Relaxed structures from a DFT study of N on O's site next to interstitial Cu in HfO2 (P21/c)

They can include metastable forms and reference structures, such as a clean host or a free molecule. Learned potentials proposed many of the starting structures, and made any amorphous part.

A periodic cell (CuHf48NO95, charge +2), relaxed in r2SCAN:
145
Lattice="-4.2421 10.3633 -5.2226 4.2421 10.3633 5.2226 11.0983 -5.1817 -5.2226" pbc="T T T"
Hf 7.684 7.632 -8.925
O 6.142 6.453 -7.897
O 6.633 3.948 -7.694
O 6.681 9.095 -7.73
O 8.492 1.735 -7.006
O 8.49 6.803 -7.041
O 3.344 6.938 -7.001
Hf 5.055 2.782 -6.75
Hf 0.01 7.961 -6.793
Hf 5.054 8.018 -6.747
Hf 7.307 0.211 -6.315
Hf 2.199 5.386 -6.319
Hf 7.304 10.582 -6.303
O 8.973 4.378 -6.183
Hf 7.042 5.413 -6.173
O -1.11 9.531 -6.075
O 3.962 9.565 -6.073
O 9.04 -0.857 -6.045
O 3.944 4.341 -6.034
O 9.015 9.452 -6.04
O 10.84 6.52 -5.36
O 0.675 11.7 -5.378
O 10.916 -3.844 -5.296
O 10.866 1.315 -5.329
O 5.742 1.351 -5.337
O 0.628 6.505 -5.343
O 5.629 6.565 -5.265
O 5.736 11.714 -5.339
O 10.846 11.687 -5.332
O 1.239 8.972 -5.187
O 6.196 3.863 -5.075
O 6.234 9.036 -5.11
O 8.036 0.853 -4.405
O 2.899 5.98 -4.379
O 8.005 6.05 -4.424
O 2.916 11.199 -4.411
O 8.046 11.218 -4.414
Hf -0.178 10.114 -4.259
O -2.126 11.156 -4.277
Hf 9.756 -0.198 -4.146
Hf 4.603 4.946 -4.067
Hf 9.78 5.018 -4.139
Hf 9.766 10.137 -4.136
Hf 4.661 10.156 -4.13
Hf 9.753 15.324 -4.13
Hf 6.879 2.38 -3.704
Hf 11.986 2.374 -3.705
Hf 1.807 7.531 -3.701
Hf 6.854 7.587 -3.656
Hf 12.002 7.566 -3.704
Hf 6.862 12.736 -3.71
Hf 11.961 12.721 -3.691
Hf 1.8 12.755 -3.703
O 8.618 3.469 -3.502
O 3.532 8.596 -3.453
O 8.609 -1.733 -3.436
O 3.468 3.416 -3.405
O 8.594 8.63 -3.422
N -1.631 8.766 -3.416
O -1.641 13.786 -3.424
O 3.508 13.809 -3.433
O 8.597 13.8 -3.437
O 5.312 1.262 -2.738
O 10.415 1.255 -2.726
O 5.295 6.423 -2.689
O 10.412 6.44 -2.742
O 0.185 6.452 -2.723
O 0.211 11.598 -2.749
O 5.293 11.616 -2.72
O 10.403 11.613 -2.716
O 5.312 16.797 -2.742
Cu -2.131 10.35 -2.628
O 5.815 -1.244 -2.54
O 0.682 3.93 -2.498
O 5.787 3.917 -2.487
O 10.917 3.944 -2.527
O 0.788 9.095 -2.543
O 5.799 9.109 -2.485
O 10.913 9.107 -2.514
O 0.68 14.288 -2.496
O 5.804 14.29 -2.506
O 12.718 1.728 -1.799
O 7.633 1.765 -1.821
O 2.507 6.903 -1.792
O 7.606 6.921 -1.782
O 12.728 6.918 -1.799
O 2.499 12.11 -1.791
O 7.586 12.099 -1.793
O 2.507 17.284 -1.801
O 2.473 1.727 -1.721
Hf -0.887 2.805 -1.525
Hf 4.219 2.8 -1.517
Hf 9.362 2.825 -1.545
Hf -0.842 7.934 -1.546
Hf 4.231 7.979 -1.509
Hf 9.334 7.999 -1.522
Hf -0.847 13.197 -1.524
Hf 4.235 13.172 -1.516
Hf 6.491 0.236 -1.157
Hf 1.336 0.157 -1.085
Hf 1.343 5.389 -1.083
Hf 6.441 5.391 -1.079
Hf 11.561 5.401 -1.095
Hf 1.352 10.579 -1.101
Hf 6.429 10.576 -1.072
Hf 1.338 15.78 -1.087
O 3.059 4.322 -0.809
O 8.179 4.326 -0.839
O 13.289 4.331 -0.816
O 3.058 9.501 -0.819
O 8.169 9.523 -0.824
O 3.053 14.69 -0.812
O 4.863 6.51 -0.094
O 9.99 6.52 -0.124
O 4.853 11.694 -0.098
O 5.358 3.84 0.121
O 0.242 3.854 0.106
O 10.488 3.851 0.094
O 0.183 9.031 0.068
O 5.357 9.023 0.12
O 10.479 9.032 0.092
O 0.255 14.215 0.101
O 5.366 14.193 0.113
O 0.241 19.388 0.122
O 2.062 6.032 0.824
O 7.176 6.023 0.819
O 12.296 6.047 0.814
O 2.047 11.209 0.813
O 7.162 11.215 0.839
O 2.088 16.456 0.816
Hf 3.79 4.967 1.092
Hf 8.913 4.967 1.07
Hf 3.783 10.142 1.092
Hf 8.901 10.151 1.079
Hf 3.801 15.329 1.077
Hf 6.011 7.547 1.518
Hf 11.117 7.565 1.505
Hf 5.98 12.719 1.543
O 2.615 8.624 1.792
O 7.748 8.61 1.766
O 2.625 13.816 1.792
O 4.435 6.433 2.509
O 4.426 11.598 2.523
O 4.934 9.101 2.735
Hf 3.343 7.978 3.7

A periodic cell (CuHf48NO95, charge +1, net moment 1 μB), relaxed in r2SCAN:
145
Lattice="-4.2421 10.3633 -5.2226 4.2421 10.3633 5.2226 11.0983 -5.1817 -5.2226" pbc="T T T"
Hf 7.718 7.584 -8.879
O 6.054 6.446 -7.912
O 6.65 3.946 -7.695
O 6.659 9.113 -7.726
O 8.501 1.742 -7.028
N 8.442 6.849 -6.99
O 3.327 6.951 -6.993
Hf -0.001 7.955 -6.789
Hf 5.069 2.8 -6.741
Hf 5.066 8.01 -6.745
Hf 2.247 10.593 -6.368
Hf 7.312 0.218 -6.315
Hf 2.197 5.393 -6.312
Hf 7.301 10.586 -6.301
Hf 7.086 5.446 -6.193
O 8.986 4.331 -6.08
O -1.147 9.491 -6.052
O 3.952 9.554 -6.059
O 9.034 -0.856 -6.04
O 3.935 4.347 -6.035
O 9.033 9.514 -6.042
O 0.66 11.686 -5.372
O 10.893 -3.85 -5.297
O 5.741 1.337 -5.344
O 10.854 1.332 -5.327
O 0.619 6.509 -5.335
O 10.854 6.512 -5.341
O 5.63 6.569 -5.261
O 5.731 11.714 -5.33
O 10.849 11.703 -5.323
O 1.214 8.982 -5.176
O 6.179 3.84 -5.066
O 6.233 9.042 -5.103
O 8.042 0.863 -4.413
O 2.898 5.992 -4.376
O -2.107 11.196 -4.363
O 2.914 11.206 -4.408
O 8.04 11.222 -4.399
O 7.963 5.997 -4.332
Hf -0.227 10.133 -4.277
Hf 9.765 -0.21 -4.136
Hf 4.619 4.953 -4.076
Hf 9.754 4.998 -4.137
Hf 9.765 10.142 -4.134
Hf 4.656 10.157 -4.127
Hf 9.753 15.332 -4.121
Hf 6.879 2.38 -3.704
Hf 11.989 2.379 -3.695
Hf 1.79 7.531 -3.693
Hf 6.853 7.581 -3.658
Hf 11.99 7.564 -3.702
Hf 6.866 12.74 -3.701
Hf 11.965 12.722 -3.698
Hf 1.786 12.76 -3.691
O 8.619 3.444 -3.463
O 8.587 -1.718 -3.428
O 3.47 3.427 -3.411
O 3.507 8.61 -3.44
O 8.599 8.621 -3.432
O -1.619 8.71 -3.42
O -1.633 13.814 -3.44
O 3.507 13.807 -3.43
O 8.598 13.805 -3.428
O 0.214 11.595 -2.753
O 5.311 1.264 -2.738
O 10.416 1.261 -2.722
O 0.179 6.442 -2.714
O 5.284 6.43 -2.684
O 10.406 6.447 -2.731
O 5.295 11.619 -2.716
O 10.42 11.628 -2.725
O 5.3 16.798 -2.736
Cu -2.087 10.403 -2.579
O 5.8 -1.243 -2.532
O 0.683 3.923 -2.495
O 5.787 3.923 -2.483
O 10.913 3.946 -2.517
O 0.712 9.094 -2.541
O 5.788 9.113 -2.484
O 10.906 9.116 -2.505
O 0.693 14.294 -2.509
O 5.8 14.294 -2.5
O 2.491 1.717 -1.76
O 12.713 1.746 -1.786
O 7.625 1.758 -1.806
O 2.49 6.914 -1.784
O 7.588 6.946 -1.758
O 12.724 6.921 -1.791
O 2.5 12.106 -1.788
O 7.592 12.107 -1.785
O 2.501 17.271 -1.802
Hf -0.887 2.807 -1.511
Hf 4.22 2.807 -1.524
Hf 9.355 2.823 -1.535
Hf -0.843 7.937 -1.514
Hf 4.222 7.984 -1.507
Hf 9.334 7.997 -1.52
Hf -0.917 13.174 -1.525
Hf 4.231 13.174 -1.514
Hf 1.328 0.19 -1.078
Hf 1.334 5.38 -1.074
Hf 6.438 5.4 -1.078
Hf 11.555 5.405 -1.092
Hf 1.337 10.585 -1.092
Hf 6.431 10.581 -1.075
Hf 1.321 15.759 -1.088
O 3.061 4.328 -0.818
O 8.175 4.334 -0.833
O 13.289 4.336 -0.814
O 3.047 9.504 -0.815
O 8.17 9.527 -0.828
O 3.049 14.686 -0.81
O 4.861 6.517 -0.091
O 9.978 6.521 -0.119
O 4.856 11.697 -0.097
O 5.356 3.834 0.113
O 0.235 3.864 0.111
O 10.483 3.851 0.102
O 0.215 9.025 0.084
O 5.353 9.028 0.121
O 10.476 9.031 0.096
O 0.247 14.218 0.118
O 5.36 14.199 0.116
O 0.258 19.394 0.134
O 2.058 6.039 0.826
O 7.166 6.021 0.828
O 12.277 6.042 0.819
O 2.057 11.221 0.815
O 7.165 11.217 0.831
O 2.076 16.439 0.815
Hf 3.792 4.967 1.097
Hf 8.907 4.968 1.076
Hf 3.782 10.147 1.095
Hf 8.901 10.152 1.077
Hf 3.788 15.326 1.085
Hf 6.001 7.549 1.525
Hf 11.113 7.565 1.513
Hf 5.984 12.724 1.539
O 2.617 8.631 1.799
O 7.737 8.616 1.771
O 2.619 13.816 1.802
O 4.423 6.439 2.515
O 4.425 11.607 2.523
O 4.931 9.106 2.739
Hf 3.345 7.988 3.707

A periodic cell (CuHf48NO95), relaxed in r2SCAN:
145
Lattice="-4.2421 10.3633 -5.2226 4.2421 10.3633 5.2226 11.0983 -5.1817 -5.2226" pbc="T T T"
Hf 7.704 7.59 -8.895
Cu 8.216 4.829 -8.536
O 6.081 6.538 -7.924
N 6.71 3.959 -7.748
O 6.665 9.132 -7.725
O 8.502 1.695 -7.047
O 3.341 6.943 -6.993
O 8.454 6.921 -6.997
Hf 5.133 2.853 -6.777
Hf -0.018 7.981 -6.759
Hf 5.082 8.003 -6.734
Hf 7.304 0.21 -6.31
Hf 2.199 5.398 -6.311
Hf 2.22 10.589 -6.336
Hf 7.305 10.59 -6.307
Hf 7.232 5.417 -6.235
O 9.029 -0.874 -6.03
O 3.923 4.333 -6.03
O 9.031 4.322 -6.04
O -1.161 9.522 -6.05
O 3.932 9.54 -6.039
O 9.024 9.493 -6.036
O 10.896 -3.855 -5.332
O 10.847 1.339 -5.338
O 5.75 1.354 -5.343
O 0.617 6.516 -5.333
O 5.692 6.543 -5.286
O 10.846 6.51 -5.337
O 0.647 11.693 -5.347
O 5.734 11.705 -5.334
O 10.835 11.673 -5.337
O 6.211 3.868 -5.067
O 1.168 9.013 -5.132
O 6.233 9.034 -5.107
O 8.049 0.877 -4.418
O 2.913 6.022 -4.392
O 8.037 6.043 -4.359
O 2.923 11.217 -4.399
O 8.045 11.22 -4.408
O -2.079 11.297 -4.437
Hf -0.318 10.143 -4.182
Hf 9.76 -0.205 -4.132
Hf 4.64 4.964 -4.11
Hf 9.77 4.967 -4.138
Hf 9.755 10.116 -4.139
Hf 4.657 10.152 -4.131
Hf 9.781 15.329 -4.117
Hf 6.872 2.383 -3.703
Hf 11.986 2.378 -3.701
Hf 1.77 7.54 -3.693
Hf 6.857 7.564 -3.676
Hf 11.989 7.55 -3.696
Hf 11.931 12.648 -3.711
Hf 1.776 12.749 -3.693
Hf 6.877 12.736 -3.694
O -1.544 8.55 -3.509
O 8.575 -1.692 -3.41
O 3.479 3.449 -3.415
O 8.603 3.455 -3.428
O 3.497 8.62 -3.432
O 8.593 8.621 -3.418
O -1.647 13.826 -3.411
O 3.495 13.81 -3.431
O 8.567 13.831 -3.433
O 5.305 1.266 -2.733
O 10.41 1.268 -2.725
O 0.195 6.426 -2.719
O 5.293 6.434 -2.699
O 10.419 6.434 -2.719
O 0.2 11.612 -2.731
O 5.297 11.62 -2.721
O 10.397 11.573 -2.725
O 5.298 16.804 -2.725
O 5.789 -1.242 -2.508
O 0.685 3.917 -2.494
O 5.788 3.927 -2.482
O 10.916 3.93 -2.503
O 0.696 9.106 -2.509
O 5.797 9.114 -2.498
O 10.915 9.089 -2.5
O 0.676 14.283 -2.5
O 5.793 14.295 -2.5
O 2.505 1.725 -1.806
O 7.615 1.745 -1.8
O 12.723 1.73 -1.798
O 2.499 6.91 -1.789
O 7.596 6.928 -1.768
O 12.737 6.901 -1.795
O 2.498 12.1 -1.79
O 7.619 12.1 -1.804
O 2.49 17.282 -1.79
Hf -0.89 2.805 -1.52
Hf 4.224 2.81 -1.523
Hf 9.344 2.818 -1.525
Hf -0.891 7.978 -1.521
Hf 4.228 7.989 -1.519
Hf 9.339 7.982 -1.517
Hf -0.903 13.164 -1.524
Hf 4.231 13.168 -1.524
Hf 1.334 0.212 -1.138
Hf 1.324 5.396 -1.086
Hf 6.437 5.398 -1.076
Hf 11.562 5.395 -1.077
Hf 1.326 10.582 -1.087
Hf 6.456 10.593 -1.095
Hf 1.329 15.748 -1.094
O 3.046 4.315 -0.809
O 8.165 4.327 -0.816
O 13.284 4.314 -0.809
O 3.051 9.505 -0.823
O 8.176 9.512 -0.821
O 3.059 14.682 -0.828
O 4.86 6.515 -0.101
O 9.977 6.518 -0.11
O 4.869 11.697 -0.114
O 0.278 19.351 0.044
O 5.352 3.842 0.119
O 10.473 3.85 0.108
O 0.235 3.851 0.117
O 0.25 9.024 0.103
O 5.363 9.023 0.101
O 10.475 9.031 0.11
O 0.24 14.193 0.106
O 5.362 14.206 0.111
O 2.055 6.041 0.815
O 7.17 6.028 0.829
O 12.284 6.055 0.826
O 2.061 11.218 0.812
O 7.175 11.223 0.815
O 2.051 16.348 0.81
Hf 3.78 4.962 1.094
Hf 8.908 4.967 1.087
Hf 3.791 10.144 1.072
Hf 8.904 10.154 1.08
Hf 3.791 15.321 1.086
Hf 6.004 7.554 1.517
Hf 11.118 7.563 1.528
Hf 6.001 12.737 1.518
O 2.619 8.632 1.791
O 7.733 8.628 1.783
O 2.625 13.799 1.797
O 4.43 6.434 2.501
O 4.435 11.613 2.494
O 4.935 9.113 2.693
Hf 3.353 7.986 3.686
